Relaxed structures from a DFT study of these cases:
- a single Mo adatom on TiN(111), with a full layer of NH in the places of the next N
- a 2-atom Mo cluster on TiN(111), with a full layer of NH in the places of the next N
- a 3-atom Mo cluster on TiN(111), with a full layer of NH in the places of the next N
- a 4-atom Mo cluster on TiN(111), with a full layer of NH in the places of the next N
- a 5-atom Mo cluster on TiN(111), with a full layer of NH in the places of the next N
- a 6-atom Mo cluster on TiN(111), with a full layer of NH in the places of the next N

They can include metastable forms and reference structures, such as a clean host or a free molecule. Learned potentials proposed many of the starting structures, and made any amorphous part.

A slab (H12MoN48O12Ti48), relaxed in r2SCAN+rVV10 with the first 48 atoms held:
121
Lattice="10.3475 0 0 -5.1737 8.9612 0 0 0 28.9" pbc="T T F"
O 1.725 0 2
O 6.898 0 2
O -0.862 1.494 2
O 4.311 1.494 2
O 1.725 2.987 2
O 6.898 2.987 2
O -0.862 4.481 2
O 4.311 4.481 2
O -3.449 5.974 2
O 1.725 5.974 2
O -0.862 7.468 2
O 4.311 7.468 2
Ti 3.449 0 2.95
Ti 8.623 0 2.95
Ti 0.862 1.494 2.95
Ti 6.036 1.494 2.95
Ti -1.725 2.987 2.95
Ti 3.449 2.987 2.95
Ti 0.862 4.481 2.95
Ti 6.036 4.481 2.95
Ti -1.725 5.974 2.95
Ti 3.449 5.974 2.95
Ti -4.312 7.468 2.95
Ti 0.862 7.468 2.95
N 0 0 4.17
N 5.174 0 4.17
N 2.587 1.494 4.17
N 7.761 1.494 4.17
N 0 2.987 4.17
N 5.174 2.987 4.17
N -2.587 4.481 4.17
N 2.587 4.481 4.17
N 0 5.974 4.17
N 5.174 5.974 4.17
N -2.587 7.468 4.17
N 2.587 7.468 4.17
Ti 1.725 0 5.389
Ti 6.898 0 5.389
Ti -0.862 1.494 5.389
Ti 4.311 1.494 5.389
Ti 1.725 2.987 5.389
Ti 6.898 2.987 5.389
Ti -0.862 4.481 5.389
Ti 4.311 4.481 5.389
Ti -3.449 5.974 5.389
Ti 1.725 5.974 5.389
Ti -0.862 7.468 5.389
Ti 4.311 7.468 5.389
N 3.448 0.003 6.605
N 0.865 1.494 6.605
N 6.034 1.496 6.608
N 3.45 2.989 6.613
N 8.62 2.99 6.605
N 0.865 4.481 6.608
N 6.034 4.481 6.613
N -1.727 5.971 6.605
N 3.45 5.973 6.613
N 0.865 7.467 6.605
N 6.034 7.465 6.608
N 3.448 8.958 6.605
Ti -0.003 0.007 7.817
Ti 2.585 1.49 7.825
Ti 7.768 1.492 7.817
Ti -0.005 2.981 7.817
Ti 5.172 2.99 7.84
Ti -2.584 4.48 7.825
Ti 2.59 4.48 7.84
Ti -0.005 5.979 7.817
Ti 5.172 5.971 7.84
Ti -2.58 7.468 7.817
Ti 2.585 7.47 7.825
Ti -0.003 8.954 7.817
N 6.892 0.009 9.042
N -0.863 1.493 9.039
N 4.301 1.502 9.049
N 1.737 2.982 9.049
N 6.896 3 9.048
N -0.851 4.48 9.042
N 4.311 4.481 9.042
N 1.737 5.979 9.049
N 6.896 5.961 9.049
N -0.862 7.468 9.039
N 4.301 7.46 9.049
N -3.455 8.951 9.042
Ti 6.049 1.471 10.239
Ti 0.836 4.481 10.239
Ti -4.298 7.491 10.239
Ti 8.634 0.002 10.262
Ti 0.855 1.502 10.262
Ti 3.44 2.971 10.325
Ti 8.619 2.977 10.262
Ti 6.055 4.481 10.324
Ti -1.728 5.985 10.262
Ti 3.439 5.991 10.324
Ti 0.855 7.459 10.262
Ti -1.714 8.959 10.262
N 0.004 0.011 11.343
N 7.768 1.484 11.343
N -0.012 2.985 11.343
N -0.012 5.976 11.343
N -2.579 7.477 11.343
N 0.004 8.95 11.343
N 2.579 1.48 11.363
N -2.572 4.481 11.363
N 2.579 7.481 11.363
N 5.231 2.889 11.535
N 2.473 4.481 11.535
N 5.23 6.072 11.535
Mo 4.311 4.48 12.242
H 5.577 2.29 12.294
H 1.781 4.481 12.294
H 5.576 6.67 12.295
H -0.007 0.05 12.357
H 2.528 1.391 12.372
H 7.808 1.475 12.357
H -0.041 2.957 12.357
H -2.469 4.481 12.372
H -0.04 6.005 12.357
H -2.541 7.487 12.357
H 2.528 7.569 12.372
H -0.006 8.911 12.357

A slab (H12MoN48O12Ti48), relaxed in r2SCAN+rVV10 with the first 48 atoms held:
121
Lattice="10.3475 0 0 -5.1737 8.9612 0 0 0 28.9" pbc="T T F"
O 1.725 0 2
O 6.898 0 2
O -0.862 1.494 2
O 4.311 1.494 2
O 1.725 2.987 2
O 6.898 2.987 2
O -0.862 4.481 2
O 4.311 4.481 2
O -3.449 5.974 2
O 1.725 5.974 2
O -0.862 7.468 2
O 4.311 7.468 2
Ti 3.449 0 2.95
Ti 8.623 0 2.95
Ti 0.862 1.494 2.95
Ti 6.036 1.494 2.95
Ti -1.725 2.987 2.95
Ti 3.449 2.987 2.95
Ti 0.862 4.481 2.95
Ti 6.036 4.481 2.95
Ti -1.725 5.974 2.95
Ti 3.449 5.974 2.95
Ti -4.312 7.468 2.95
Ti 0.862 7.468 2.95
N 0 0 4.17
N 5.174 0 4.17
N 2.587 1.494 4.17
N 7.761 1.494 4.17
N 0 2.987 4.17
N 5.174 2.987 4.17
N -2.587 4.481 4.17
N 2.587 4.481 4.17
N 0 5.974 4.17
N 5.174 5.974 4.17
N -2.587 7.468 4.17
N 2.587 7.468 4.17
Ti 1.725 0 5.389
Ti 6.898 0 5.389
Ti -0.862 1.494 5.389
Ti 4.311 1.494 5.389
Ti 1.725 2.987 5.389
Ti 6.898 2.987 5.389
Ti -0.862 4.481 5.389
Ti 4.311 4.481 5.389
Ti -3.449 5.974 5.389
Ti 1.725 5.974 5.389
Ti -0.862 7.468 5.389
Ti 4.311 7.468 5.389
N 8.619 -0.001 6.611
N 0.858 1.492 6.614
N 6.036 1.491 6.612
N -1.721 2.987 6.613
N 3.446 2.987 6.609
N 0.864 4.488 6.61
N 6.032 4.482 6.604
N -1.723 5.975 6.608
N 3.445 5.975 6.609
N 0.86 7.466 6.611
N 6.028 7.467 6.606
N -1.725 8.958 6.605
Ti 5.161 0.001 7.827
Ti 2.583 1.477 7.82
Ti 7.767 1.507 7.824
Ti 0.011 3.005 7.816
Ti 5.18 2.991 7.826
Ti 2.574 4.473 7.827
Ti 7.748 4.474 7.812
Ti -0.006 5.97 7.829
Ti 5.166 5.97 7.835
Ti -2.605 7.474 7.804
Ti 2.574 7.471 7.832
Ti 5.164 8.96 7.844
N 1.724 0.002 9.045
N 4.297 1.509 9.048
N 6.899 2.983 9.048
N 4.314 4.48 9.03
N -3.425 5.972 9.045
N 1.714 5.963 9.036
N -0.858 7.471 9.04
N 4.317 7.476 9.033
N 1.718 8.96 9.044
N 9.473 1.484 9.05
N 1.706 2.995 9.056
N -0.85 4.469 9.052
Ti 3.448 2.974 10.237
Ti 3.526 5.989 10.205
Ti 3.435 0.002 10.269
Ti 0.853 1.497 10.281
Ti 6.028 1.478 10.27
Ti 8.609 2.968 10.276
Ti 6.043 4.466 10.275
Ti -1.726 5.973 10.255
Ti -4.302 7.474 10.265
Ti 0.873 7.464 10.319
Ti 3.409 8.891 10.341
Ti 0.864 4.506 10.362
N 0.016 0.002 11.339
N 2.584 1.501 11.342
N 5.161 2.99 11.347
N 7.752 4.475 11.345
N 5.19 5.969 11.343
N -2.594 7.468 11.346
N 5.153 0.012 11.351
N 7.747 1.497 11.351
N -0.011 2.978 11.361
N 2.62 4.512 11.527
N -0.093 5.968 11.533
N 2.633 7.498 11.465
H 3.188 4.01 12.219
H -0.818 6.005 12.254
Mo 1.742 6.114 12.335
H 2.591 1.478 12.357
H 7.722 1.453 12.365
H 5.248 2.921 12.357
H -0.057 2.95 12.374
H 7.73 4.462 12.359
H 5.223 5.999 12.357
H -2.625 7.497 12.36
H 5.16 8.931 12.353
H -0.035 8.953 12.365
H 0.961 6.408 13.913

A slab (H12MoN48O12Ti48), relaxed in RPBE with the first 48 atoms held:
121
Lattice="10.3475 0 0 -5.1737 8.9612 0 0 0 28.9" pbc="T T F"
O 1.725 0 2
O 6.898 0 2
O -0.862 1.494 2
O 4.311 1.494 2
O 1.725 2.987 2
O 6.898 2.987 2
O -0.862 4.481 2
O 4.311 4.481 2
O -3.449 5.974 2
O 1.725 5.974 2
O -0.862 7.468 2
O 4.311 7.468 2
Ti 3.449 0 2.95
Ti 8.623 0 2.95
Ti 0.862 1.494 2.95
Ti 6.036 1.494 2.95
Ti -1.725 2.987 2.95
Ti 3.449 2.987 2.95
Ti 0.862 4.481 2.95
Ti 6.036 4.481 2.95
Ti -1.725 5.974 2.95
Ti 3.449 5.974 2.95
Ti -4.312 7.468 2.95
Ti 0.862 7.468 2.95
N 0 0 4.17
N 5.174 0 4.17
N 2.587 1.494 4.17
N 7.761 1.494 4.17
N 0 2.987 4.17
N 5.174 2.987 4.17
N -2.587 4.481 4.17
N 2.587 4.481 4.17
N 0 5.974 4.17
N 5.174 5.974 4.17
N -2.587 7.468 4.17
N 2.587 7.468 4.17
Ti 1.725 0 5.389
Ti 6.898 0 5.389
Ti -0.862 1.494 5.389
Ti 4.311 1.494 5.389
Ti 1.725 2.987 5.389
Ti 6.898 2.987 5.389
Ti -0.862 4.481 5.389
Ti 4.311 4.481 5.389
Ti -3.449 5.974 5.389
Ti 1.725 5.974 5.389
Ti -0.862 7.468 5.389
Ti 4.311 7.468 5.389
N 3.448 0.002 6.639
N 0.865 1.493 6.639
N 6.034 1.496 6.642
N -1.725 2.99 6.639
N 3.45 2.988 6.648
N 0.866 4.481 6.642
N 6.035 4.481 6.648
N -1.725 5.972 6.639
N 3.45 5.973 6.648
N 0.865 7.468 6.639
N 6.034 7.465 6.642
N 3.447 8.96 6.639
Ti 10.342 0.005 7.877
Ti 2.584 1.489 7.883
Ti 7.767 1.496 7.877
Ti -0.002 2.98 7.877
Ti 5.172 2.99 7.898
Ti -2.582 4.481 7.883
Ti 2.59 4.481 7.898
Ti -0.001 5.981 7.877
Ti 5.172 5.971 7.898
Ti -2.58 7.466 7.877
Ti 2.584 7.472 7.883
Ti -0.005 8.957 7.877
N 6.891 0.013 9.118
N -0.862 1.494 9.115
N 4.3 1.504 9.125
N 1.739 2.983 9.125
N 6.895 3.002 9.125
N -0.848 4.481 9.118
N 4.312 4.481 9.123
N 1.739 5.979 9.125
N 6.895 5.96 9.125
N -0.862 7.468 9.115
N 4.3 7.458 9.125
N -3.456 8.949 9.118
Ti 6.048 1.473 10.339
Ti 0.839 4.481 10.339
Ti -4.3 7.488 10.339
Ti 8.633 0.004 10.356
Ti 0.854 1.501 10.356
Ti 3.437 2.966 10.416
Ti 8.621 2.977 10.356
Ti 6.061 4.481 10.416
Ti -1.726 5.985 10.356
Ti 3.437 5.996 10.416
Ti 0.854 7.461 10.356
Ti -1.714 8.957 10.356
N 0.003 0.012 11.466
N 2.579 1.481 11.485
N 7.769 1.485 11.466
N -0.011 2.984 11.466
N -2.572 4.481 11.485
N -0.011 5.977 11.466
N -2.578 7.476 11.466
N 2.579 7.481 11.485
N 0.003 8.95 11.466
N 5.226 2.897 11.679
N 2.483 4.481 11.68
N 5.226 6.064 11.68
H 5.582 2.28 12.426
H 1.77 4.481 12.427
Mo 4.311 4.48 12.405
H 5.581 6.681 12.427
H -0.009 0.055 12.486
H 2.526 1.389 12.5
H 7.812 1.474 12.486
H -0.043 2.953 12.486
H -2.466 4.481 12.5
H -0.043 6.009 12.486
H -2.535 7.487 12.486
H 2.526 7.573 12.5
H -0.009 8.907 12.486

A slab (H12MoN48O12Ti48), relaxed in PBEsol with the first 48 atoms held:
121
Lattice="10.3475 0 0 -5.1737 8.9612 0 0 0 28.9" pbc="T T F"
O 1.725 0 2
O 6.898 0 2
O -0.862 1.494 2
O 4.311 1.494 2
O 1.725 2.987 2
O 6.898 2.987 2
O -0.862 4.481 2
O 4.311 4.481 2
O -3.449 5.974 2
O 1.725 5.974 2
O -0.862 7.468 2
O 4.311 7.468 2
Ti 3.449 0 2.95
Ti 8.623 0 2.95
Ti 0.862 1.494 2.95
Ti 6.036 1.494 2.95
Ti -1.725 2.987 2.95
Ti 3.449 2.987 2.95
Ti 0.862 4.481 2.95
Ti 6.036 4.481 2.95
Ti -1.725 5.974 2.95
Ti 3.449 5.974 2.95
Ti -4.312 7.468 2.95
Ti 0.862 7.468 2.95
N 0 0 4.17
N 5.174 0 4.17
N 2.587 1.494 4.17
N 7.761 1.494 4.17
N 0 2.987 4.17
N 5.174 2.987 4.17
N -2.587 4.481 4.17
N 2.587 4.481 4.17
N 0 5.974 4.17
N 5.174 5.974 4.17
N -2.587 7.468 4.17
N 2.587 7.468 4.17
Ti 1.725 0 5.389
Ti 6.898 0 5.389
Ti -0.862 1.494 5.389
Ti 4.311 1.494 5.389
Ti 1.725 2.987 5.389
Ti 6.898 2.987 5.389
Ti -0.862 4.481 5.389
Ti 4.311 4.481 5.389
Ti -3.449 5.974 5.389
Ti 1.725 5.974 5.389
Ti -0.862 7.468 5.389
Ti 4.311 7.468 5.389
N 3.448 0.002 6.593
N 0.865 1.493 6.593
N 6.035 1.496 6.596
N -1.725 2.99 6.593
N 3.449 2.988 6.601
N 0.865 4.481 6.596
N 6.035 4.481 6.601
N -1.725 5.972 6.593
N 3.45 5.974 6.601
N 0.865 7.468 6.593
N 6.035 7.466 6.596
N 3.448 8.96 6.593
Ti 10.342 0.005 7.801
Ti 2.584 1.489 7.806
Ti 7.767 1.496 7.801
Ti -0.001 2.981 7.801
Ti 5.172 2.991 7.818
Ti -2.581 4.481 7.806
Ti 2.591 4.481 7.818
Ti -0.001 5.981 7.801
Ti 5.172 5.971 7.818
Ti -2.58 7.466 7.801
Ti 2.584 7.473 7.806
Ti -0.005 8.957 7.801
N 6.892 0.011 9.013
N -0.862 1.494 9.01
N 4.302 1.501 9.017
N 1.735 2.982 9.017
N 6.897 2.999 9.017
N -0.85 4.481 9.013
N 4.312 4.481 9.003
N 1.736 5.979 9.017
N 6.897 5.962 9.017
N -0.862 7.468 9.01
N 4.302 7.461 9.017
N -3.455 8.95 9.013
Ti 8.633 0.004 10.219
Ti 0.854 1.501 10.22
Ti 6.049 1.471 10.203
Ti 8.621 2.977 10.219
Ti 0.836 4.481 10.203
Ti -1.727 5.985 10.22
Ti -4.298 7.491 10.203
Ti 0.854 7.461 10.219
Ti -1.715 8.958 10.219
Ti 3.436 2.965 10.262
Ti 6.062 4.481 10.262
Ti 3.436 5.997 10.262
N 0.003 0.009 11.307
N 2.581 1.483 11.319
N 7.767 1.486 11.307
N -0.009 2.986 11.307
N -2.575 4.481 11.319
N -0.009 5.976 11.307
N -2.581 7.475 11.307
N 2.581 7.478 11.319
N 0.003 8.952 11.307
N 5.22 2.907 11.489
N 2.494 4.481 11.489
N 5.22 6.055 11.49
H 5.587 2.271 12.226
H 1.76 4.481 12.227
Mo 4.311 4.481 12.199
H 5.587 6.69 12.227
H -0.009 0.057 12.33
H 2.533 1.401 12.338
H 7.814 1.474 12.33
H -0.044 2.952 12.33
H -2.48 4.481 12.338
H -0.044 6.011 12.33
H -2.533 7.488 12.33
H 2.533 7.562 12.338
H -0.009 8.905 12.33

A slab (H12Mo2N48O12Ti48, net moment 1.1 μB), relaxed in r2SCAN+rVV10 with the first 48 atoms held:
122
Lattice="10.3475 0 0 -5.1737 8.9612 0 0 0 28.9" pbc="T T F"
O 1.725 0 2
O 6.898 0 2
O -0.862 1.494 2
O 4.311 1.494 2
O 1.725 2.987 2
O 6.898 2.987 2
O -0.862 4.481 2
O 4.311 4.481 2
O -3.449 5.974 2
O 1.725 5.974 2
O -0.862 7.468 2
O 4.311 7.468 2
Ti 3.449 0 2.95
Ti 8.623 0 2.95
Ti 0.862 1.494 2.95
Ti 6.036 1.494 2.95
Ti -1.725 2.987 2.95
Ti 3.449 2.987 2.95
Ti 0.862 4.481 2.95
Ti 6.036 4.481 2.95
Ti -1.725 5.974 2.95
Ti 3.449 5.974 2.95
Ti -4.312 7.468 2.95
Ti 0.862 7.468 2.95
N 0 0 4.17
N 5.174 0 4.17
N 2.587 1.494 4.17
N 7.761 1.494 4.17
N 0 2.987 4.17
N 5.174 2.987 4.17
N -2.587 4.481 4.17
N 2.587 4.481 4.17
N 0 5.974 4.17
N 5.174 5.974 4.17
N -2.587 7.468 4.17
N 2.587 7.468 4.17
Ti 1.725 0 5.389
Ti 6.898 0 5.389
Ti -0.862 1.494 5.389
Ti 4.311 1.494 5.389
Ti 1.725 2.987 5.389
Ti 6.898 2.987 5.389
Ti -0.862 4.481 5.389
Ti 4.311 4.481 5.389
Ti -3.449 5.974 5.389
Ti 1.725 5.974 5.389
Ti -0.862 7.468 5.389
Ti 4.311 7.468 5.389
N 3.45 0.001 6.608
N 8.621 0.004 6.613
N 0.863 1.481 6.612
N 6.036 1.506 6.612
N -1.723 2.987 6.608
N 3.448 2.983 6.613
N 0.861 4.472 6.608
N 6.039 4.486 6.617
N -1.722 5.974 6.604
N 3.447 5.974 6.619
N -4.308 7.463 6.618
N 0.861 7.476 6.608
Ti 5.177 0.019 7.834
Ti 2.583 1.484 7.846
Ti 7.757 1.503 7.846
Ti 0.003 2.969 7.834
Ti -2.572 4.485 7.831
Ti 2.584 4.462 7.824
Ti 0.016 5.974 7.82
Ti -2.572 7.463 7.832
Ti 2.584 7.486 7.824
Ti 5.161 3.012 7.852
Ti 5.168 5.974 7.861
Ti 5.161 8.936 7.853
N 6.898 0.021 9.049
N 1.724 2.967 9.049
N -0.853 4.477 9.038
N 1.734 5.974 9.045
N -0.854 7.472 9.038
N 4.306 1.509 9.052
N 9.48 1.479 9.051
N 6.894 3.011 9.057
N 4.298 4.491 9.066
N -3.441 5.974 9.059
N 4.298 7.457 9.066
N -3.453 8.938 9.057
Ti 0.872 1.485 10.25
Ti 6.045 1.502 10.25
Ti 0.826 4.461 10.221
Ti 3.402 5.974 10.213
Ti 0.827 7.488 10.221
Ti 3.465 0.013 10.274
Ti 8.603 0.035 10.279
Ti -1.709 2.974 10.273
Ti 3.43 2.953 10.279
Ti 6.086 4.486 10.28
Ti -1.693 5.974 10.28
Ti -4.261 7.463 10.28
N 0.008 5.974 11.337
N 5.183 0.019 11.359
N 2.583 1.477 11.373
N 7.757 1.51 11.373
N 0.01 2.968 11.359
N -2.525 4.462 11.354
N -2.526 7.486 11.354
N 5.167 3.056 11.516
N 2.509 4.454 11.521
N 2.509 7.495 11.52
N 5.167 8.893 11.516
N 5.683 5.973 11.799
H 0.253 0.486 12.338
H 5.427 2.504 12.339
H 1.853 4.422 12.318
H 1.857 7.526 12.32
H 2.584 1.472 12.388
H 7.757 1.517 12.388
H -0.025 2.991 12.375
H -2.469 4.395 12.366
Mo 4.211 4.745 12.444
H 0.012 5.974 12.353
Mo 4.212 7.204 12.443
H -2.468 7.552 12.366
H -0.023 8.957 12.375
H 6.476 5.972 12.463

A slab (H12Mo2N48O12Ti48, net moment 2.7 μB), relaxed in r2SCAN+rVV10 with the first 48 atoms held:
122
Lattice="10.3475 0 0 -5.1737 8.9612 0 0 0 28.9" pbc="T T F"
O 1.725 0 2
O 6.898 0 2
O -0.862 1.494 2
O 4.311 1.494 2
O 1.725 2.987 2
O 6.898 2.987 2
O -0.862 4.481 2
O 4.311 4.481 2
O -3.449 5.974 2
O 1.725 5.974 2
O -0.862 7.468 2
O 4.311 7.468 2
Ti 3.449 0 2.95
Ti 8.623 0 2.95
Ti 0.862 1.494 2.95
Ti 6.036 1.494 2.95
Ti -1.725 2.987 2.95
Ti 3.449 2.987 2.95
Ti 0.862 4.481 2.95
Ti 6.036 4.481 2.95
Ti -1.725 5.974 2.95
Ti 3.449 5.974 2.95
Ti -4.312 7.468 2.95
Ti 0.862 7.468 2.95
N 0 0 4.17
N 5.174 0 4.17
N 2.587 1.494 4.17
N 7.761 1.494 4.17
N 0 2.987 4.17
N 5.174 2.987 4.17
N -2.587 4.481 4.17
N 2.587 4.481 4.17
N 0 5.974 4.17
N 5.174 5.974 4.17
N -2.587 7.468 4.17
N 2.587 7.468 4.17
Ti 1.725 0 5.389
Ti 6.898 0 5.389
Ti -0.862 1.494 5.389
Ti 4.311 1.494 5.389
Ti 1.725 2.987 5.389
Ti 6.898 2.987 5.389
Ti -0.862 4.481 5.389
Ti 4.311 4.481 5.389
Ti -3.449 5.974 5.389
Ti 1.725 5.974 5.389
Ti -0.862 7.468 5.389
Ti 4.311 7.468 5.389
N 8.62 0.005 6.609
N 0.867 1.498 6.609
N 6.037 1.495 6.613
N 3.455 2.987 6.609
N 8.621 2.987 6.613
N 0.867 4.477 6.609
N 6.037 4.479 6.613
N -1.728 5.969 6.609
N 3.451 5.98 6.61
N 0.857 7.466 6.61
N 6.03 7.47 6.609
N -1.723 8.955 6.61
Ti 0 0.01 7.828
Ti 5.176 0.005 7.842
Ti 2.595 1.489 7.828
Ti 7.755 1.504 7.844
Ti -0.005 2.987 7.841
Ti 5.185 2.987 7.844
Ti 2.595 4.485 7.828
Ti 7.755 4.471 7.843
Ti 0 5.964 7.827
Ti 5.176 5.97 7.841
Ti -2.596 7.463 7.828
Ti 2.578 7.472 7.828
N -0.854 1.496 9.042
N 4.309 1.486 9.042
N 1.739 2.987 9.047
N -0.854 4.479 9.042
N 4.309 4.489 9.042
N 6.893 5.981 9.042
N -0.869 7.456 9.047
N 4.305 7.48 9.047
N 1.719 8.955 9.042
N 1.725 0 9.05
N 6.899 2.987 9.083
N 1.725 5.974 9.05
Ti 6.003 1.436 10.248
Ti -1.657 2.987 10.247
Ti 3.439 2.987 10.245
Ti 6.003 4.538 10.246
Ti -1.719 5.984 10.244
Ti 3.454 8.953 10.244
Ti 0.868 1.489 10.282
Ti 0.869 4.487 10.282
Ti 3.442 5.977 10.282
Ti -4.31 7.476 10.283
Ti 0.864 7.461 10.283
Ti -1.732 8.959 10.282
N 0 0.002 11.354
N 2.589 1.494 11.354
N 0.022 2.988 11.36
N 2.589 4.481 11.354
N 0 5.973 11.354
N 5.163 5.994 11.36
N -2.588 7.467 11.354
N 2.586 7.469 11.354
N -0.011 8.943 11.361
N 7.776 1.467 11.51
N 5.143 2.987 11.51
N -2.571 4.508 11.51
H 8.143 0.832 12.228
H 4.409 2.989 12.228
H -2.205 5.144 12.227
H 5.178 0.009 12.376
H 2.554 1.483 12.369
H -0.011 2.987 12.376
H 2.555 4.491 12.368
H 0.025 5.995 12.369
H 5.179 5.963 12.376
H 2.595 7.434 12.369
H -2.58 7.5 12.369
H -5.148 8.939 12.368
Mo 6.899 2.988 12.477
Mo 6.899 2.989 14.666

A slab (H12Mo2N48O12Ti48), relaxed in r2SCAN+rVV10 with the first 48 atoms held:
122
Lattice="10.3475 0 0 -5.1737 8.9612 0 0 0 28.9" pbc="T T F"
O 1.725 0 2
O 6.898 0 2
O -0.862 1.494 2
O 4.311 1.494 2
O 1.725 2.987 2
O 6.898 2.987 2
O -0.862 4.481 2
O 4.311 4.481 2
O -3.449 5.974 2
O 1.725 5.974 2
O -0.862 7.468 2
O 4.311 7.468 2
Ti 3.449 0 2.95
Ti 8.623 0 2.95
Ti 0.862 1.494 2.95
Ti 6.036 1.494 2.95
Ti -1.725 2.987 2.95
Ti 3.449 2.987 2.95
Ti 0.862 4.481 2.95
Ti 6.036 4.481 2.95
Ti -1.725 5.974 2.95
Ti 3.449 5.974 2.95
Ti -4.312 7.468 2.95
Ti 0.862 7.468 2.95
N 0 0 4.17
N 5.174 0 4.17
N 2.587 1.494 4.17
N 7.761 1.494 4.17
N 0 2.987 4.17
N 5.174 2.987 4.17
N -2.587 4.481 4.17
N 2.587 4.481 4.17
N 0 5.974 4.17
N 5.174 5.974 4.17
N -2.587 7.468 4.17
N 2.587 7.468 4.17
Ti 1.725 0 5.389
Ti 6.898 0 5.389
Ti -0.862 1.494 5.389
Ti 4.311 1.494 5.389
Ti 1.725 2.987 5.389
Ti 6.898 2.987 5.389
Ti -0.862 4.481 5.389
Ti 4.311 4.481 5.389
Ti -3.449 5.974 5.389
Ti 1.725 5.974 5.389
Ti -0.862 7.468 5.389
Ti 4.311 7.468 5.389
N 3.447 0.002 6.614
N 8.621 0.004 6.605
N 0.865 1.493 6.614
N 6.029 1.496 6.611
N 3.449 2.987 6.615
N 8.622 2.983 6.611
N 0.868 4.476 6.611
N 6.035 4.479 6.606
N -1.721 5.974 6.605
N 3.449 5.972 6.606
N -4.308 7.475 6.602
N 0.859 7.465 6.611
Ti 2.589 1.498 7.839
Ti 7.752 1.49 7.83
Ti -0.006 2.994 7.821
Ti 5.176 2.991 7.828
Ti -2.588 4.486 7.812
Ti 2.589 4.484 7.828
Ti 0.001 5.965 7.83
Ti 5.179 5.984 7.807
Ti -2.59 7.454 7.819
Ti 2.592 7.469 7.812
Ti 0.009 8.96 7.821
Ti 5.163 8.952 7.819
N 6.897 0.012 9.04
N -0.839 1.49 9.042
N 4.317 1.505 9.042
N 1.731 2.998 9.042
N 6.914 2.974 9.042
N -0.852 4.485 9.04
N 1.706 5.981 9.043
N 6.891 5.961 9.038
N -0.877 7.487 9.043
N 4.303 7.455 9.038
N 1.728 0.007 9.05
N 4.301 4.462 9.052
Ti -1.715 2.986 10.237
Ti 6.053 4.494 10.227
Ti 3.452 5.995 10.228
Ti 0.856 7.476 10.237
Ti 0.853 1.476 10.299
Ti 6.049 1.492 10.319
Ti 0.855 4.491 10.319
Ti -1.725 5.963 10.261
Ti 6.033 7.462 10.258
Ti -1.735 8.945 10.3
Ti 3.439 8.955 10.261
Ti 3.443 2.977 10.383
N -2.585 4.483 11.34
N 5.176 5.977 11.327
N -2.595 7.432 11.339
N 2.588 7.471 11.34
N 5.147 8.936 11.339
N 7.781 1.487 11.352
N -0.015 5.989 11.352
N 2.492 1.329 11.497
N -0.053 2.99 11.52
N 5.272 3.042 11.532
N 2.585 4.593 11.532
N 0.029 8.916 11.52
Mo 4.227 1.558 12.348
Mo 1.822 2.947 12.348
H -0.759 3.001 12.263
H 5.655 3.646 12.266
H 2.917 5.226 12.267
H 5.199 6.017 12.342
H 0.392 8.311 12.263
H 7.804 1.462 12.367
H -2.564 4.545 12.355
H -0.049 5.996 12.367
H -2.626 7.441 12.354
H 2.631 7.52 12.355
H 5.17 8.914 12.354
H 3.344 2.805 13.501
